Relaxed crystal structures

Ti5Rh6Cu (Immm), relaxed in r2SCAN:
{"group": "Immm", "cell": {"a": 4.176, "b": 6.658, "c": 12.42}, "sites": [["Ti", "2a", 0, 0, 0], ["Ti", "4i", 0, 0, 0.3533], ["Ti", "4j", 0.5, 0, 0.1773], ["Rh", "4h", 0, 0.2721, 0.5], ["Rh", "8l", 0, 0.2368, 0.1687], ["Cu", "2d", 0.5, 0, 0.5]]}

Ti3Pd4Zn4 (Immm), relaxed in r2SCAN:
{"group": "Immm", "cell": {"a": 3.191, "b": 3.302, "c": 30.856}, "sites": [["Ti", "2a", 0, 0, 0], ["Ti", "4i", 0, 0, 0.3625], ["Pd", "4i", 0, 0, 0.1829], ["Pd", "4i", 0, 0, 0.4532], ["Zn", "4i", 0, 0, 0.0907], ["Zn", "4i", 0, 0, 0.2717]]}

Au2TiIn (Fm-3m), relaxed in r2SCAN:
{"group": "Fm-3m", "cell": {"a": 6.613}, "sites": [["Au", "8c", 0.25, 0.25, 0.25], ["Ti", "4a", 0, 0, 0], ["In", "4b", 0.5, 0.5, 0.5]]}

Au2TiIn (Fm-3m), relaxed in PBEsol:
{"group": "Fm-3m", "cell": {"a": 6.561}, "sites": [["Au", "8c", 0.25, 0.25, 0.25], ["Ti", "4a", 0, 0, 0], ["In", "4b", 0.5, 0.5, 0.5]]}

Ti2Ni3Cu3 (R32), relaxed in r2SCAN:
{"group": "R32", "cell": {"a": 6.774, "c": 7.358}, "sites": [["Ti", "6c", 0, 0, 0.2265], ["Ni", "9d", 0.2959, 0, 0], ["Cu", "9e", 0.7409, 0, 0.5]]}

Ti2Ni3Cu3 (Pmm2), relaxed in r2SCAN:
{"group": "Pmm2", "cell": {"a": 5.043, "b": 4.232, "c": 4.493}, "sites": [["Ti", "1a", 0, 0, 0.655], ["Ni", "1c", 0.5, 0, 0.6812], ["Ni", "2e", 0.2528, 0, 0.1694], ["Ti", "1d", 0.5, 0.5, 0.3609], ["Cu", "1b", 0, 0.5, 0.3307], ["Cu", "2f", 0.2488, 0.5, 0.8547]]}

Ti4NiSb2 (I4/mcm), relaxed in r2SCAN:
{"group": "I4/mcm", "cell": {"a": 10.405, "c": 4.787}, "sites": [["Ti", "16k", 0.0797, 0.2036, 0], ["Ni", "4a", 0, 0, 0.25], ["Sb", "8h", 0.1456, 0.6456, 0]]}
